Relaxed structures from a DFT study of interstitial O in amorphous InGaZnO4 (cooled at 270 K/ps)

They can include metastable forms and reference structures, such as a clean host or a free molecule. Learned potentials proposed many of the starting structures, and made any amorphous part.

A periodic cell (24 Ga, 24 In, 97 O and 24 Zn atoms, charge -2), relaxed in HSE06:
169
Lattice="12.8965 0 0 0 12.8965 0 0 0 12.8965" pbc="T T T"
O 0.501 0.575 0.009
In 8.226 0.68 0.047
O 12.083 7.019 0.003
O 6.439 2.08 0.144
In 12.835 2.546 0.161
O 0.573 4.584 0.163
Zn 9.253 10.738 0.225
Ga 2.848 7.374 0.321
O 10.784 9.593 0.5
In 3.355 10.894 0.469
Zn 5.092 5.218 0.575
Zn 10.104 7.729 0.663
O 4.598 7.141 0.797
O 5.178 10.024 0.8
Ga 0.195 11.897 0.827
O 7.01 5.021 1.052
O 9.809 5.742 1.08
In 11.78 5.282 1.208
O 8.868 2.194 1.353
O 8.358 11.896 1.54
O 4.287 12.818 1.537
Zn 3.35 1.773 1.555
O 1.761 11.347 1.628
In 6.165 11.739 1.567
O 11.604 3.222 1.712
O 4.088 3.964 1.691
In 2.049 4.559 1.745
O 1.86 6.631 1.695
O 1.48 2.497 1.853
O 6.838 8.079 1.928
In 6.949 2.789 1.986
O 11.801 11.714 2.064
O 0.019 8.964 2.202
Ga 11.243 9.876 2.413
Ga 10.221 2.445 2.537
Zn 6.965 6.17 2.604
Zn 4.861 8.156 2.593
O 9.887 8.552 2.622
O 6.717 0.772 2.793
Zn 1.557 9.986 2.944
Zn 0.628 7.268 3.086
O 12.012 5.929 3.195
O 3.28 9.05 3.312
O 10.378 0.742 3.392
Zn 8.048 8.593 3.368
O 5.173 6.248 3.529
O 3.519 1.981 3.645
Zn 10.402 6.986 3.624
O 5.692 11.322 3.612
In 8.415 12.63 3.588
O 6.588 3.851 3.67
In 4.468 4.164 3.828
O 2.248 4.521 3.844
O 8.519 6.469 3.752
In 4.787 0.286 3.878
In 1.314 2.073 3.919
Ga 11.787 12.363 3.931
O 9.725 3.405 4.055
O 0.713 12.879 4.072
O 11.079 10.635 4.152
O 8.26 10.553 4.345
O 6.289 8.6 4.585
O 12.376 2.811 4.679
Zn 11.617 4.64 4.659
In 8.19 4.729 4.876
O 1.317 7.554 4.932
O 1.19 10.132 4.975
Ga 6.478 10.376 4.977
Ga 2.854 8.782 5.079
Ga 5.582 7 5.201
O 11.368 7.901 5.221
O 8.432 0.888 5.367
O 5.491 1.539 5.434
In 10.361 1.756 5.409
Ga 1.578 11.942 5.446
O 3.345 12.474 5.413
In 2.238 5.626 5.592
In 9.855 9.988 5.733
O 11.464 0.034 5.763
O 3.819 7.184 5.772
Zn 3.707 2.141 5.896
O 3.975 4.168 5.946
O 10.108 5.355 5.929
Ga 0.039 8.803 5.934
O 6.779 5.913 5.965
O 1.652 2.12 6.076
O 0.146 4.968 6.232
Ga 7.083 1.769 6.258
Ga 0.038 3.098 6.535
O 3.503 9.693 6.539
Ga 10.424 7.064 6.574
O 8.975 8.214 6.603
O 6.227 11.173 6.56
O 7.883 3.455 6.66
Zn 4.321 11.448 6.809
O 11.67 9.862 6.94
O 11.082 2.829 7.019
O 9.369 11.405 7.137
O 1.005 12.192 7.196
Zn 6.689 4.943 7.626
Zn 3.947 8.108 7.553
O 0.702 8.163 7.601
In 11.332 11.933 7.574
In 9.665 4.267 7.745
O 2.339 5.436 7.681
Zn 7.601 11.959 7.683
O 5.965 7.923 7.833
O 6.792 1.01 7.901
Zn 1.885 1.196 7.868
Ga 3.711 4.163 7.917
Ga 7.788 7.551 7.853
O 3.764 2.198 7.952
In 0.349 6.146 8.02
O 11.241 6.91 8.197
O 8.339 5.822 8.272
O 0.518 2.757 8.401
O 4.324 12.399 8.602
Ga 5.173 1.166 8.737
O 5.178 4.917 8.702
Ga 1.159 11.441 8.901
In 11.975 8.809 8.989
O 10.787 0.417 9.181
O 12.324 10.959 9.29
O 3.801 7.806 9.428
O 1.518 0.228 9.546
O 10.3 3.509 9.509
O 7.783 8.526 9.454
O 2.434 10.313 9.516
Ga 5.814 8.468 9.63
O 7.96 11.909 9.582
In 11.867 2.095 9.731
Ga 1.261 3.797 9.829
O 3.024 4.088 9.841
O 0.202 5.249 9.887
Ga 3.948 11.237 9.969
Ga 9.271 0.062 10.191
O 5.398 10.17 10.239
O 5.364 1.821 10.448
In 4.29 5.975 10.403
Zn 2.246 8.511 10.392
O 10.495 9.258 10.46
O 0.365 8.19 10.637
Ga 8.856 8.605 10.901
O 8.526 1.567 11.025
O 0.8 2.471 11.011
Zn 6.935 11.131 10.962
Ga 9.585 3.1 11.138
O 5.803 7.39 11.133
Zn 11.312 10.982 11.104
Zn 3.955 3.069 11.156
Zn 6.62 3.178 11.419
In 1.951 0.653 11.467
O 8.277 4.263 11.549
Zn 0.498 6.229 11.539
O 2.545 6.469 11.636
O 3.523 12.053 11.598
O 5.133 4.525 11.673
O 11.145 2.422 11.757
O 9.832 12.153 11.807
O 7.865 9.756 12.057
O 8.619 7.291 12.223
O 0.021 10.895 12.187
Zn 5.068 0.745 12.282
O 6.547 12.365 12.422
O 3.357 1.815 12.455
In 0.032 8.911 12.734
O 2.298 9.062 12.694
Ga 8.402 5.542 12.833
In 6.315 8.408 12.853

A periodic cell (24 Ga, 24 In, 96 O and 24 Zn atoms), relaxed in r2SCAN:
168
Lattice="12.8965 0 0 0 12.8965 0 0 0 12.8965" pbc="T T T"
O 0.549 0.498 0.019
O 12.241 7.04 0.029
In 0.441 8.825 0.028
In 8.318 0.627 0.096
Ga 8.513 5.458 0.069
O 2.516 9.014 0.121
O 6.509 1.994 0.2
In 0.015 2.497 0.213
O 0.655 4.573 0.176
Zn 10.383 7.676 0.152
Zn 5.194 5.025 0.521
Ga 3.07 7.3 0.512
Zn 8.85 10.497 0.478
In 3.357 10.97 0.576
O 4.825 6.945 0.842
O 10.472 9.511 0.807
O 5.181 10.04 0.919
Ga 0.163 11.877 0.889
O 7.106 4.957 1.155
O 9.953 5.892 1.2
In 11.956 5.31 1.286
Zn 3.42 1.75 1.54
O 8.899 2.13 1.457
In 6.173 11.839 1.614
O 8.334 11.899 1.647
O 4.253 12.786 1.597
O 11.646 3.267 1.716
O 4.194 3.835 1.695
In 2.183 4.543 1.724
O 1.707 11.318 1.705
O 1.553 2.48 1.824
O 1.891 6.619 1.801
In 6.976 2.762 2.045
O 6.897 8.269 1.96
O 11.744 11.713 2.099
O 0.01 8.968 2.3
Zn 6.686 6.325 2.486
Ga 10.273 2.502 2.574
Ga 11.225 9.87 2.587
Zn 5.142 9.104 2.772
O 6.681 0.692 2.914
Zn 10.105 6.71 3.107
Zn 1.526 10.031 3.085
Zn 0.645 7.286 3.175
O 11.969 6.035 3.28
O 3.279 9.12 3.336
O 9.991 8.633 3.423
O 10.442 0.813 3.454
Zn 8.051 8.517 3.478
O 5.553 11.11 3.595
O 3.579 1.949 3.676
O 5.201 6 3.657
O 8.305 6.411 3.663
In 8.486 12.677 3.663
In 1.375 2.185 3.927
O 6.657 3.609 3.856
In 4.546 3.984 3.892
O 2.253 4.412 3.852
In 4.784 0.217 3.955
Ga 11.847 12.466 3.956
O 0.762 0.056 4.064
O 9.778 3.504 4.071
O 11.198 10.775 4.287
O 8.197 10.64 4.356
O 6.234 8.595 4.59
O 12.404 2.879 4.699
Zn 11.633 4.71 4.724
In 8.18 4.736 4.911
O 1.404 7.554 5.015
Ga 6.483 10.391 5.047
Ga 3.042 8.712 5.078
O 1.188 10.205 5.105
Ga 5.65 6.9 5.189
In 10.404 1.861 5.435
Ga 1.609 12.035 5.448
O 3.405 12.406 5.423
O 8.516 0.88 5.466
In 9.828 9.798 5.495
O 5.498 1.44 5.556
In 2.324 5.527 5.602
O 3.883 7.1 5.741
O 11.561 0.15 5.849
Zn 3.73 2.075 5.989
O 4.021 4.104 6.02
O 10.198 5.449 5.975
O 11.547 8.486 5.958
O 1.703 2.157 6.082
Ga 0.434 8.784 6.117
O 6.922 6.031 6.152
Ga 7.12 1.741 6.314
O 0.217 4.999 6.267
O 8.97 8.113 6.545
Ga 0.098 3.107 6.568
O 3.499 9.585 6.617
O 6.187 11.162 6.623
O 7.936 3.434 6.707
Ga 10.514 7.121 6.687
Zn 4.26 11.373 6.884
O 11.151 2.885 7.054
O 9.375 11.097 7.064
O 1.236 12.348 7.217
Zn 3.998 7.902 7.533
In 11.095 12.04 7.55
Zn 6.792 4.77 7.72
O 2.434 5.494 7.712
Ga 7.722 7.37 7.694
Zn 7.635 11.837 7.702
O 5.951 7.95 7.78
O 6.859 0.917 7.948
Zn 1.913 1.202 7.927
In 9.806 4.295 7.871
O 0.829 8.213 7.87
O 3.767 2.157 8.047
Ga 3.764 4.151 7.975
In 0.428 6.107 8.075
O 11.303 6.866 8.345
O 0.612 2.76 8.443
O 8.397 5.743 8.391
O 12.268 10.613 8.6
O 4.232 12.394 8.639
Ga 5.219 1.095 8.744
O 5.242 4.936 8.709
Ga 1.005 11.449 8.811
O 10.769 0.303 9.254
O 7.819 8.469 9.317
In 11.953 8.642 9.341
O 3.801 7.73 9.413
O 2.321 10.397 9.485
O 10.527 3.401 9.584
Ga 5.867 8.466 9.566
O 8.047 11.752 9.577
O 0.988 0.211 9.667
In 12.077 1.839 9.833
Zn 2.116 8.482 9.761
Ga 1.322 3.794 9.883
O 3.096 4.098 9.879
O 0.318 5.287 9.972
Ga 3.906 11.173 9.978
O 5.387 10.144 10.206
Ga 9.281 12.845 10.286
O 5.468 1.752 10.45
In 4.363 5.947 10.479
O 0.54 8.157 10.763
O 10.473 9.054 10.783
Ga 8.718 8.439 10.85
O 8.567 1.512 11.042
Zn 6.923 11.093 10.953
O 0.926 2.489 11.099
Zn 4.06 3.019 11.13
O 5.871 7.388 11.077
Ga 9.757 2.977 11.175
In 1.98 0.607 11.449
Zn 6.8 3.056 11.437
O 5.326 4.418 11.62
Zn 0.77 6.16 11.642
O 3.495 11.989 11.604
O 8.48 4.124 11.733
O 11.234 2.138 11.832
O 2.737 6.266 11.9
Zn 10.972 10.634 11.863
O 7.758 9.611 12.027
O 9.645 12.031 11.968
O 8.733 7.109 12.139
Zn 5.149 0.719 12.216
O 12.8 10.722 12.334
O 3.446 1.749 12.422
O 6.573 12.3 12.433
In 6.196 8.363 12.877
